Relaxed structures from a DFT study of interstitial H at the coincidence interface of B20 CoSi(001) with bcc Ta(110)

They can include metastable forms and reference structures, such as a clean host or a free molecule. Learned potentials proposed many of the starting structures, and made any amorphous part.

A periodic cell (Co72HSi72Ta60), relaxed in r2SCAN with the first 39 atoms held:
205
Lattice="8.7644 0 0 -4.3822 13.1466 0 -0.8282 -0.6811 22.8936" pbc="T T T"
Ta 6.814 1.23 19.333
Ta 3.39 11.872 19.344
Ta 4.036 1.223 19.433
Ta 3.067 3.836 19.439
Ta -1.591 9.248 19.395
Ta 0.177 3.867 19.543
Ta 2.211 6.533 19.49
Ta -0.606 6.578 19.518
Ta 4.35 9.303 19.473
Ta -2.513 11.923 19.539
Ta 1.364 9.167 19.638
Ta 0.454 11.748 19.551
Ta 1.081 1.313 19.651
Ta 6.048 3.891 19.733
Ta 5.11 6.6 19.804
Co 3.717 -0.098 21.542
Co -0.499 -0.012 21.451
Si -1.279 2.252 21.52
Si 2.817 10.682 21.502
Si -1.36 10.786 21.539
Si 2.891 2.192 21.569
Co 3.928 4.419 21.622
Co 3.657 8.494 21.63
Co -0.564 8.584 21.593
Co -0.596 4.449 21.699
Si 6.008 -0.083 21.807
Si -1.608 6.481 21.771
Si 2.978 6.429 21.852
Si -2.849 8.643 21.866
Si 1.578 -0.127 22.225
Co 5.139 2.089 22.169
Si 1.641 4.307 22.166
Co -3.723 10.828 22.197
Co 0.769 2.182 22.435
Si 5.997 4.259 22.443
Co 0.708 6.452 22.447
Si 1.542 8.58 22.363
Co 0.722 10.879 22.38
Co 5.092 6.525 22.614
Co 8.107 1.851 0.709
Co -0.681 10.578 0.746
Si -4.163 12.857 0.737
Co 3.761 1.867 0.767
Co 3.744 10.611 0.789
Si 0.234 12.843 0.825
Si 0.24 4.09 0.912
Si 4.654 4.057 0.861
Co 3.736 6.161 0.943
Si 0.206 8.456 0.904
Co -0.651 6.241 0.956
Si 4.609 8.471 0.978
Si 1.598 1.884 1.621
Si 5.996 1.869 1.553
Si -2.795 10.649 1.577
Si 1.583 10.66 1.634
Co -1.928 12.789 1.646
Co 6.843 4.007 1.749
Si 1.593 6.249 1.715
Co 2.49 12.792 1.688
Co 2.495 4.009 1.76
Si 5.979 6.259 1.783
Co -1.9 8.412 1.816
Co 2.451 8.402 1.762
Co 0.278 0.575 2.936
Co 4.665 0.578 2.95
Si -0.589 2.693 3.037
Co 0.275 9.351 3.011
Co 4.659 9.355 3.032
Si -0.607 11.486 2.994
Si 3.79 11.494 3.01
Si 3.804 2.699 3.051
Co 0.284 4.93 3.06
Co 4.665 4.917 3.057
Si -0.593 7.092 3.128
Si 3.778 7.08 3.111
Si 2.423 0.531 3.815
Si 6.808 0.535 3.822
Co 1.546 2.752 3.918
Co 5.934 2.75 3.923
Si 2.428 4.878 3.912
Si 6.809 4.873 3.919
Si -1.972 9.289 3.881
Si 2.407 9.284 3.869
Co -2.838 11.544 3.871
Co 1.536 11.54 3.877
Co 1.552 7.121 3.961
Co 5.921 7.121 3.976
Co -0.639 10.619 5.148
Co 3.729 10.619 5.149
Co -0.643 1.848 5.199
Co 3.734 1.844 5.197
Co -0.645 6.2 5.242
Co 3.739 6.201 5.247
Si 0.224 8.45 5.245
Si 4.601 8.456 5.247
Si -4.153 12.863 5.204
Si 0.234 12.873 5.203
Si 0.237 4.065 5.296
Si 4.614 4.06 5.303
Si -2.788 10.652 5.982
Si 1.594 10.657 6.011
Si 1.602 1.903 6.077
Si 5.982 1.896 6.07
Si 1.604 6.253 6.109
Si 5.98 6.25 6.124
Co -1.909 8.375 6.1
Co 2.474 8.402 6.1
Co -1.913 12.832 6.054
Co 2.468 12.809 6.061
Co 2.471 4.014 6.181
Co 6.854 4.027 6.17
Co 0.299 9.322 7.336
Co 4.664 9.352 7.326
Si -0.575 11.509 7.329
Co 0.279 0.583 7.355
Co 4.642 0.591 7.375
Co 0.284 4.955 7.446
Si 3.758 11.461 7.396
Si -0.573 2.737 7.506
Co 4.678 4.947 7.454
Si -0.607 7.054 7.532
Si 3.818 7.119 7.494
Si 3.761 2.699 7.552
Co -2.844 11.515 8.124
Si 2.439 0.523 8.244
Si 6.794 0.514 8.208
Si -1.963 9.254 8.161
Si 2.449 9.297 8.2
Co 1.537 11.551 8.208
Co 5.917 2.719 8.328
Si -1.931 4.898 8.348
Si 2.41 4.894 8.339
Co 1.56 7.125 8.316
Co 1.538 2.758 8.414
Co 5.935 7.163 8.384
Co -0.64 10.604 9.376
Si -4.16 12.762 9.542
Co -0.636 1.772 9.595
Co 3.775 6.235 9.623
Co 3.748 10.554 9.61
Si 0.23 8.455 9.652
Co 3.72 1.753 9.794
Si 4.606 4.02 9.773
Co -0.604 6.153 9.849
Si 0.215 12.768 9.883
Si -2.76 10.553 10.125
Si 0.266 3.989 10.207
Si 4.643 8.462 10.25
Si 1.422 10.597 10.254
Co -2.023 12.592 10.304
Si 6.041 1.708 10.419
Co 2.367 8.525 10.356
Co 2.511 12.657 10.364
Si 1.476 1.624 10.467
Co 6.731 3.938 10.469
Co 2.536 4.034 10.549
Si 5.928 6.227 10.476
Si 1.728 6.339 10.498
Co -1.832 8.524 10.454
Ta -0.657 10.553 12.165
Ta 0.047 -0.089 12.272
Ta 0.319 7.811 12.337
Ta -0.822 2.534 12.417
Ta 4.159 5.248 12.359
Ta 5.832 0.047 12.506
Ta 2.998 0.118 12.475
Ta 4.96 2.735 12.495
Ta 3.265 7.771 12.529
Ta -3.492 10.372 12.494
Ta 2.499 10.495 12.471
Ta -1.633 5.176 12.576
Ta -2.624 7.764 12.638
Ta 2.1 2.7 12.655
Ta 1.145 5.191 12.654
H 0.822 9.582 12.975
Ta 1.043 1.27 14.792
Ta 4.007 1.298 14.823
Ta 6.896 1.31 14.806
Ta -1.557 9.206 14.826
Ta 1.365 9.152 14.832
Ta -2.45 11.814 14.771
Ta 0.452 11.785 14.772
Ta 3.397 11.828 14.763
Ta 0.156 3.907 14.905
Ta 6.027 3.93 14.899
Ta 3.142 3.961 14.907
Ta 5.13 6.525 14.902
Ta -0.686 6.567 14.875
Ta 2.211 6.557 14.915
Ta 4.273 9.174 14.861
Ta 0.062 -0.003 17.105
Ta 2.951 -0.046 17.116
Ta 5.842 -0.033 17.076
Ta -0.859 2.594 17.148
Ta -3.443 10.509 17.135
Ta -0.533 10.519 17.107
Ta 2.365 10.479 17.142
Ta 2.058 2.574 17.177
Ta 5.005 2.64 17.208
Ta 1.193 5.249 17.197
Ta -2.609 7.839 17.205
Ta 0.33 7.9 17.203
Ta 3.249 7.878 17.211
Ta -1.714 5.217 17.267
Ta 4.156 5.281 17.27

A periodic cell (Co72HSi72Ta60), relaxed in r2SCAN with the first 39 atoms held:
205
Lattice="8.7644 0 0 -4.3822 13.1466 0 -0.8282 -0.6811 22.8936" pbc="T T T"
Ta 6.814 1.23 19.333
Ta 3.39 11.872 19.344
Ta 4.036 1.223 19.433
Ta 3.067 3.836 19.439
Ta -1.591 9.248 19.395
Ta 0.177 3.867 19.543
Ta 2.211 6.533 19.49
Ta -0.606 6.578 19.518
Ta 4.35 9.303 19.473
Ta -2.513 11.923 19.539
Ta 1.364 9.167 19.638
Ta 0.454 11.748 19.551
Ta 1.081 1.313 19.651
Ta 6.048 3.891 19.733
Ta 5.11 6.6 19.804
Co 3.717 -0.098 21.542
Co -0.499 -0.012 21.451
Si -1.279 2.252 21.52
Si 2.817 10.682 21.502
Si -1.36 10.786 21.539
Si 2.891 2.192 21.569
Co 3.928 4.419 21.622
Co 3.657 8.494 21.63
Co -0.564 8.584 21.593
Co -0.596 4.449 21.699
Si 6.008 -0.083 21.807
Si -1.608 6.481 21.771
Si 2.978 6.429 21.852
Si -2.849 8.643 21.866
Si 1.578 -0.127 22.225
Co 5.139 2.089 22.169
Si 1.641 4.307 22.166
Co -3.723 10.828 22.197
Co 0.769 2.182 22.435
Si 5.997 4.259 22.443
Co 0.708 6.452 22.447
Si 1.542 8.58 22.363
Co 0.722 10.879 22.38
Co 5.092 6.525 22.614
Co 8.106 1.851 0.709
Co -0.682 10.578 0.746
Si -4.164 12.858 0.736
Co 3.76 1.867 0.767
Co 3.744 10.611 0.788
Si 0.233 12.843 0.825
Si 0.239 4.09 0.912
Si 4.654 4.057 0.861
Co 3.735 6.161 0.942
Si 0.205 8.456 0.904
Co -0.652 6.241 0.956
Si 4.608 8.471 0.978
Si 1.597 1.884 1.621
Si 5.995 1.869 1.553
Si -2.796 10.649 1.577
Si 1.582 10.66 1.634
Co -1.929 12.789 1.646
Co 6.842 4.007 1.749
Si 1.592 6.249 1.714
Co 2.489 12.792 1.688
Co 2.495 4.009 1.759
Si 5.978 6.259 1.783
Co -1.901 8.412 1.816
Co 2.45 8.403 1.762
Co 0.276 0.574 2.936
Co 4.663 0.578 2.95
Si -0.59 2.693 3.036
Co 0.274 9.351 3.011
Co 4.658 9.355 3.032
Si -0.608 11.486 2.993
Si 3.789 11.494 3.01
Si 3.803 2.698 3.051
Co 0.283 4.93 3.059
Co 4.664 4.916 3.056
Si -0.594 7.092 3.127
Si 3.776 7.08 3.111
Si 2.421 0.531 3.815
Si 6.807 0.535 3.821
Co 5.933 2.75 3.922
Co 1.545 2.752 3.918
Si 2.427 4.878 3.911
Si 6.807 4.873 3.918
Si -1.974 9.289 3.881
Si 2.405 9.284 3.868
Co -2.84 11.544 3.87
Co 1.535 11.54 3.877
Co 1.55 7.121 3.96
Co 5.919 7.121 3.975
Co -0.641 10.62 5.147
Co 3.726 10.618 5.148
Co -0.645 1.847 5.199
Co 3.732 1.844 5.196
Co -0.648 6.2 5.24
Co 3.737 6.201 5.246
Si 0.222 8.45 5.244
Si 4.598 8.457 5.246
Si -4.156 12.863 5.204
Si 0.232 12.873 5.202
Si 0.235 4.065 5.295
Si 4.612 4.059 5.302
Si -2.79 10.652 5.981
Si 1.591 10.657 6.01
Si 1.599 1.903 6.077
Si 5.98 1.895 6.069
Si 1.602 6.253 6.107
Si 5.978 6.251 6.123
Co -1.911 8.376 6.099
Co 2.471 8.401 6.099
Co -1.915 12.832 6.053
Co 2.466 12.809 6.062
Co 2.469 4.013 6.18
Co 6.852 4.028 6.168
Co 0.295 9.323 7.335
Co 4.661 9.352 7.326
Si -0.577 11.51 7.328
Co 0.276 0.582 7.356
Co 4.641 0.592 7.373
Co 0.282 4.955 7.442
Si 3.755 11.46 7.395
Si -0.575 2.737 7.505
Co 4.675 4.947 7.453
Si -0.611 7.054 7.529
Si 3.815 7.119 7.494
Si 3.759 2.7 7.55
Co -2.847 11.516 8.122
Si 2.436 0.524 8.241
Si 6.792 0.513 8.209
Si -1.966 9.255 8.16
Si 2.446 9.293 8.198
Co 1.534 11.55 8.209
Co 5.916 2.721 8.324
Si -1.933 4.9 8.345
Si 2.407 4.894 8.339
Co 1.556 7.124 8.314
Co 1.535 2.759 8.414
Co 5.932 7.165 8.384
Co -0.645 10.604 9.376
Si -4.167 12.758 9.547
Co -0.638 1.772 9.593
Co 3.771 6.237 9.623
Si 0.223 8.45 9.648
Co 3.74 10.549 9.611
Co 3.714 1.755 9.784
Si 4.603 4.021 9.771
Co -0.608 6.155 9.844
Si 0.213 12.772 9.887
Si -2.767 10.554 10.121
Si 0.264 3.992 10.219
Si 1.417 10.585 10.249
Si 4.639 8.462 10.254
Co -2.026 12.594 10.3
Si 6.039 1.719 10.413
Co 2.361 8.522 10.357
Co 2.504 12.654 10.367
Si 1.472 1.622 10.466
Co 6.728 3.944 10.464
Si 5.924 6.227 10.475
Si 1.72 6.339 10.496
Co -1.834 8.53 10.458
Co 2.534 4.036 10.55
Ta -0.658 10.495 12.169
Ta 0.04 -0.082 12.281
Ta -0.828 2.541 12.417
Ta 4.149 5.25 12.36
Ta 0.335 7.85 12.36
Ta 2.983 0.124 12.466
Ta 5.838 0.096 12.504
Ta 4.947 2.745 12.487
Ta 3.255 7.774 12.531
Ta -3.497 10.37 12.489
Ta 2.487 10.438 12.472
Ta -1.64 5.18 12.577
Ta -2.624 7.763 12.637
Ta 2.087 2.705 12.652
Ta 1.134 5.208 12.658
H 0.872 11.423 12.945
Ta 1.04 1.271 14.792
Ta 3.997 1.295 14.823
Ta 6.897 1.312 14.813
Ta 1.361 9.142 14.795
Ta -1.531 9.207 14.804
Ta -2.45 11.814 14.772
Ta 0.449 11.781 14.814
Ta 3.412 11.823 14.782
Ta 0.152 3.911 14.904
Ta 6.021 3.933 14.898
Ta 3.14 3.959 14.905
Ta 5.131 6.527 14.903
Ta -0.682 6.572 14.873
Ta 2.211 6.554 14.918
Ta 4.274 9.175 14.854
Ta 0.064 -0.002 17.109
Ta 2.95 -0.049 17.121
Ta 5.843 -0.034 17.088
Ta -0.861 2.595 17.147
Ta -3.444 10.509 17.133
Ta -0.534 10.514 17.114
Ta 2.366 10.474 17.14
Ta 2.058 2.575 17.176
Ta 5.003 2.641 17.206
Ta 1.192 5.248 17.199
Ta -2.604 7.84 17.204
Ta 0.333 7.898 17.197
Ta 3.253 7.876 17.208
Ta -1.716 5.218 17.267
Ta 4.157 5.283 17.27

A periodic cell (Co72HSi72Ta60), relaxed in r2SCAN with the first 39 atoms held:
205
Lattice="8.7644 0 0 -4.3822 13.1466 0 -0.8282 -0.6811 22.8936" pbc="T T T"
Ta 6.814 1.23 19.333
Ta 3.39 11.872 19.344
Ta 4.036 1.223 19.433
Ta 3.067 3.836 19.439
Ta -1.591 9.248 19.395
Ta 0.177 3.867 19.543
Ta 2.211 6.533 19.49
Ta -0.606 6.578 19.518
Ta 4.35 9.303 19.473
Ta -2.513 11.923 19.539
Ta 1.364 9.167 19.638
Ta 0.454 11.748 19.551
Ta 1.081 1.313 19.651
Ta 6.048 3.891 19.733
Ta 5.11 6.6 19.804
Co 3.717 -0.098 21.542
Co -0.499 -0.012 21.451
Si -1.279 2.252 21.52
Si 2.817 10.682 21.502
Si -1.36 10.786 21.539
Si 2.891 2.192 21.569
Co 3.928 4.419 21.622
Co 3.657 8.494 21.63
Co -0.564 8.584 21.593
Co -0.596 4.449 21.699
Si 6.008 -0.083 21.807
Si -1.608 6.481 21.771
Si 2.978 6.429 21.852
Si -2.849 8.643 21.866
Si 1.578 -0.127 22.225
Co 5.139 2.089 22.169
Si 1.641 4.307 22.166
Co -3.723 10.828 22.197
Co 0.769 2.182 22.435
Si 5.997 4.259 22.443
Co 0.708 6.452 22.447
Si 1.542 8.58 22.363
Co 0.722 10.879 22.38
Co 5.092 6.525 22.614
Co 8.107 1.853 0.709
Co -0.682 10.579 0.746
Si -4.163 12.858 0.736
Co 3.761 1.869 0.767
Co 3.744 10.612 0.789
Si 0.234 12.844 0.825
Si 0.24 4.092 0.912
Si 4.654 4.058 0.861
Co 3.735 6.162 0.943
Si 0.206 8.457 0.904
Co -0.651 6.242 0.956
Si 4.609 8.472 0.978
Si 1.598 1.885 1.621
Si 5.996 1.871 1.553
Si -2.795 10.651 1.577
Si 1.582 10.661 1.634
Co -1.929 12.791 1.646
Co 6.843 4.01 1.75
Si 1.592 6.251 1.715
Co 2.49 12.794 1.688
Co 2.495 4.011 1.759
Si 5.979 6.261 1.783
Co -1.901 8.414 1.816
Co 2.451 8.404 1.763
Co 0.277 0.576 2.935
Co 4.664 0.58 2.95
Si -0.589 2.695 3.036
Co 0.275 9.353 3.011
Co 4.659 9.357 3.032
Si -0.607 11.487 2.994
Si 3.79 11.496 3.01
Si 3.804 2.701 3.051
Co 0.283 4.933 3.06
Co 4.665 4.919 3.057
Si -0.593 7.095 3.128
Si 3.777 7.083 3.111
Si 2.422 0.534 3.814
Si 6.808 0.538 3.821
Co 1.545 2.756 3.917
Co 5.934 2.754 3.921
Si 2.428 4.881 3.911
Si 6.808 4.877 3.918
Si -1.973 9.292 3.882
Si 2.406 9.287 3.869
Co -2.839 11.546 3.87
Co 1.536 11.543 3.877
Co 1.55 7.125 3.962
Co 5.92 7.125 3.976
Co -0.64 10.623 5.149
Co 3.728 10.621 5.149
Co 3.733 1.848 5.196
Co -0.644 1.852 5.198
Co -0.647 6.205 5.242
Co 3.738 6.206 5.247
Si 0.222 8.454 5.247
Si 4.6 8.46 5.248
Si -4.154 12.866 5.202
Si 0.234 12.876 5.202
Si 0.236 4.07 5.295
Si 4.613 4.064 5.302
Si -2.789 10.655 5.983
Si 1.593 10.66 6.011
Si 1.601 1.908 6.074
Si 5.982 1.9 6.067
Si 1.602 6.258 6.109
Si 5.979 6.256 6.125
Co -1.911 8.381 6.104
Co 2.472 8.406 6.101
Co -1.914 12.835 6.053
Co 2.468 12.812 6.06
Co 2.47 4.02 6.179
Co 6.852 4.033 6.169
Co 0.296 9.328 7.339
Co 4.662 9.356 7.329
Si -0.577 11.512 7.331
Co 0.278 0.586 7.351
Co 4.643 0.596 7.372
Co 0.282 4.962 7.445
Si 3.757 11.463 7.396
Si -0.574 2.742 7.504
Si 3.763 2.707 7.546
Co 4.676 4.952 7.454
Si -0.61 7.061 7.534
Si 3.815 7.124 7.495
Co -2.845 11.518 8.126
Si 2.438 0.535 8.231
Si 6.795 0.52 8.203
Si -1.969 9.262 8.17
Si 2.446 9.301 8.201
Co 1.537 11.554 8.21
Co 5.918 2.724 8.325
Si -1.932 4.904 8.346
Si 2.408 4.9 8.339
Co 1.556 7.131 8.317
Co 1.536 2.767 8.41
Co 5.932 7.171 8.389
Co -0.644 10.611 9.38
Si -4.155 12.767 9.536
Co -0.635 1.776 9.592
Co 3.772 6.241 9.625
Co 3.74 10.555 9.614
Si 0.224 8.46 9.657
Co 3.723 1.765 9.777
Si 4.604 4.025 9.771
Co -0.608 6.16 9.848
Si 0.225 12.784 9.861
Si -2.758 10.577 10.144
Si 0.264 3.996 10.209
Si 4.643 8.464 10.248
Si 1.419 10.604 10.261
Co -2.004 12.618 10.28
Si 6.041 1.714 10.417
Co 2.362 8.528 10.359
Co 2.516 12.666 10.358
Si 1.48 1.633 10.46
Co 6.73 3.942 10.466
Si 5.925 6.222 10.474
Si 1.72 6.342 10.496
Co -1.832 8.536 10.467
Co 2.532 4.038 10.55
Ta 0.025 -0.085 12.247
Ta -0.583 10.491 12.195
Ta 3.037 0.134 12.449
Ta -0.824 2.543 12.418
Ta 4.149 5.246 12.361
Ta 0.338 7.842 12.365
Ta 5.853 0.045 12.501
Ta 4.957 2.736 12.491
Ta 3.248 7.776 12.527
Ta -3.523 10.298 12.486
Ta 2.456 10.461 12.495
Ta -1.637 5.172 12.58
Ta -2.614 7.741 12.639
Ta 2.094 2.697 12.654
Ta 1.139 5.205 12.658
H -2.828 12.075 12.941
Ta 0.456 11.757 14.747
Ta 1.041 1.282 14.807
Ta 4.005 1.293 14.821
Ta 6.899 1.308 14.809
Ta 1.363 9.147 14.787
Ta -1.523 9.203 14.797
Ta -2.442 11.799 14.812
Ta 3.382 11.818 14.779
Ta 0.157 3.907 14.907
Ta 6.024 3.927 14.901
Ta 3.14 3.955 14.903
Ta 5.131 6.52 14.905
Ta -0.682 6.564 14.881
Ta 2.212 6.552 14.92
Ta 4.276 9.172 14.853
Ta 0.065 -0.007 17.109
Ta 2.956 -0.047 17.125
Ta 5.842 -0.04 17.074
Ta -0.858 2.591 17.148
Ta -3.443 10.504 17.141
Ta -0.532 10.516 17.105
Ta 2.362 10.474 17.138
Ta 2.06 2.576 17.175
Ta 5.004 2.635 17.206
Ta 1.193 5.249 17.201
Ta -2.603 7.836 17.203
Ta 0.332 7.902 17.199
Ta 3.255 7.877 17.207
Ta -1.717 5.213 17.272
Ta 4.156 5.28 17.269

A periodic cell (Co72HSi72Ta60), relaxed in r2SCAN with the first 39 atoms held:
205
Lattice="8.7644 0 0 -4.3822 13.1466 0 -0.8282 -0.6811 22.8936" pbc="T T T"
Ta 6.814 1.23 19.333
Ta 3.39 11.872 19.344
Ta 4.036 1.223 19.433
Ta 3.067 3.836 19.439
Ta -1.591 9.248 19.395
Ta 0.177 3.867 19.543
Ta 2.211 6.533 19.49
Ta -0.606 6.578 19.518
Ta 4.35 9.303 19.473
Ta -2.513 11.923 19.539
Ta 1.364 9.167 19.638
Ta 0.454 11.748 19.551
Ta 1.081 1.313 19.651
Ta 6.048 3.891 19.733
Ta 5.11 6.6 19.804
Co 3.717 -0.098 21.542
Co -0.499 -0.012 21.451
Si -1.279 2.252 21.52
Si 2.817 10.682 21.502
Si -1.36 10.786 21.539
Si 2.891 2.192 21.569
Co 3.928 4.419 21.622
Co 3.657 8.494 21.63
Co -0.564 8.584 21.593
Co -0.596 4.449 21.699
Si 6.008 -0.083 21.807
Si -1.608 6.481 21.771
Si 2.978 6.429 21.852
Si -2.849 8.643 21.866
Si 1.578 -0.127 22.225
Co 5.139 2.089 22.169
Si 1.641 4.307 22.166
Co -3.723 10.828 22.197
Co 0.769 2.182 22.435
Si 5.997 4.259 22.443
Co 0.708 6.452 22.447
Si 1.542 8.58 22.363
Co 0.722 10.879 22.38
Co 5.092 6.525 22.614
Co 8.106 1.852 0.709
Co -0.682 10.579 0.746
Si -4.163 12.858 0.736
Co 3.76 1.869 0.767
Co 3.744 10.612 0.789
Si 0.234 12.844 0.825
Si 0.239 4.091 0.912
Si 4.654 4.058 0.861
Co 3.735 6.162 0.943
Si 0.206 8.457 0.904
Co -0.652 6.242 0.956
Si 4.609 8.472 0.978
Si 1.598 1.885 1.621
Si 5.996 1.871 1.553
Si -2.796 10.651 1.577
Si 1.582 10.661 1.634
Co -1.929 12.79 1.646
Co 6.842 4.009 1.75
Si 1.592 6.251 1.715
Co 2.489 12.794 1.688
Co 2.495 4.011 1.759
Si 5.978 6.261 1.783
Co -1.901 8.414 1.816
Co 2.45 8.404 1.762
Co 0.277 0.577 2.935
Co 4.664 0.58 2.95
Si -0.59 2.695 3.036
Co 0.274 9.353 3.011
Co 4.658 9.357 3.032
Si -0.608 11.487 2.994
Si 3.789 11.496 3.01
Si 3.803 2.701 3.051
Co 0.283 4.933 3.06
Co 4.664 4.919 3.057
Si -0.594 7.094 3.127
Si 3.777 7.083 3.111
Si 2.422 0.534 3.814
Si 6.807 0.538 3.821
Co 1.545 2.755 3.917
Co 5.933 2.753 3.922
Si 2.427 4.881 3.911
Si 6.808 4.876 3.918
Si -1.974 9.292 3.882
Si 2.406 9.287 3.869
Co -2.839 11.546 3.87
Co 1.535 11.543 3.877
Co 1.55 7.124 3.961
Co 5.92 7.125 3.976
Co -0.641 10.623 5.149
Co 3.727 10.621 5.148
Co 3.733 1.848 5.196
Co -0.645 1.851 5.199
Co -0.648 6.204 5.242
Co 3.737 6.205 5.247
Si 0.222 8.454 5.247
Si 4.599 8.46 5.248
Si -4.155 12.866 5.202
Si 0.233 12.876 5.202
Si 0.236 4.07 5.295
Si 4.613 4.064 5.302
Si -2.79 10.655 5.983
Si 1.592 10.66 6.01
Si 1.6 1.908 6.074
Si 5.981 1.9 6.068
Si 1.602 6.258 6.109
Si 5.978 6.256 6.125
Co -1.912 8.38 6.103
Co 2.471 8.406 6.1
Co -1.914 12.835 6.053
Co 2.467 12.812 6.06
Co 2.469 4.019 6.179
Co 6.852 4.032 6.169
Co 0.295 9.327 7.337
Co 4.661 9.356 7.329
Si -0.579 11.512 7.33
Co 0.277 0.587 7.353
Co 4.641 0.596 7.373
Co 0.282 4.961 7.444
Si 3.756 11.464 7.396
Si -0.574 2.742 7.505
Si 3.761 2.707 7.548
Co 4.675 4.952 7.453
Si -0.611 7.061 7.533
Si 3.815 7.123 7.494
Co -2.847 11.519 8.125
Si 2.437 0.535 8.233
Si 6.794 0.52 8.204
Si -1.97 9.262 8.168
Si 2.445 9.3 8.2
Co 1.535 11.555 8.207
Co 5.917 2.725 8.325
Si -1.933 4.904 8.347
Si 2.408 4.901 8.338
Co 1.556 7.131 8.316
Co 1.536 2.766 8.412
Co 5.932 7.171 8.387
Co -0.645 10.608 9.378
Si -4.157 12.766 9.542
Co -0.637 1.776 9.592
Co 3.772 6.243 9.625
Co 3.739 10.555 9.613
Si 0.224 8.458 9.658
Co 3.719 1.766 9.785
Si 4.605 4.027 9.772
Co -0.608 6.16 9.847
Si 0.223 12.784 9.852
Si -2.76 10.575 10.14
Si 0.264 3.996 10.21
Si 4.641 8.465 10.242
Si 1.419 10.604 10.255
Co -2.005 12.617 10.282
Si 6.039 1.717 10.416
Co 2.361 8.528 10.358
Co 2.513 12.666 10.362
Si 1.476 1.632 10.464
Co 6.729 3.945 10.467
Co 2.533 4.045 10.55
Si 5.926 6.23 10.477
Si 1.719 6.344 10.495
Co -1.833 8.535 10.465
Ta -0.577 10.494 12.182
Ta 0.032 -0.077 12.265
Ta -0.826 2.535 12.414
Ta 4.15 5.252 12.362
Ta 0.332 7.833 12.365
Ta 5.838 0.048 12.501
Ta 3.018 0.142 12.45
Ta 4.955 2.742 12.49
Ta 3.241 7.782 12.529
Ta -3.547 10.318 12.477
Ta 2.434 10.467 12.495
Ta -1.64 5.177 12.581
Ta -2.621 7.759 12.643
Ta 2.092 2.711 12.651
Ta 1.136 5.208 12.657
H -2.057 11.519 12.94
Ta 1.04 1.269 14.786
Ta 4.003 1.293 14.818
Ta 6.897 1.31 14.806
Ta 1.358 9.148 14.791
Ta -1.528 9.19 14.82
Ta -2.456 11.811 14.812
Ta 0.472 11.764 14.766
Ta 3.395 11.826 14.766
Ta 0.155 3.904 14.905
Ta 6.023 3.929 14.9
Ta 3.141 3.956 14.905
Ta 5.13 6.523 14.904
Ta -0.686 6.562 14.881
Ta 2.21 6.553 14.921
Ta 4.273 9.174 14.852
Ta 0.067 -0.006 17.106
Ta 2.955 -0.046 17.124
Ta 5.846 -0.036 17.076
Ta -0.858 2.592 17.148
Ta -3.447 10.506 17.143
Ta -0.531 10.516 17.109
Ta 2.364 10.477 17.137
Ta 2.059 2.574 17.174
Ta 5.004 2.636 17.204
Ta 1.194 5.247 17.201
Ta -2.606 7.834 17.204
Ta 0.331 7.9 17.199
Ta 3.253 7.877 17.207
Ta -1.716 5.212 17.271
Ta 4.156 5.28 17.269
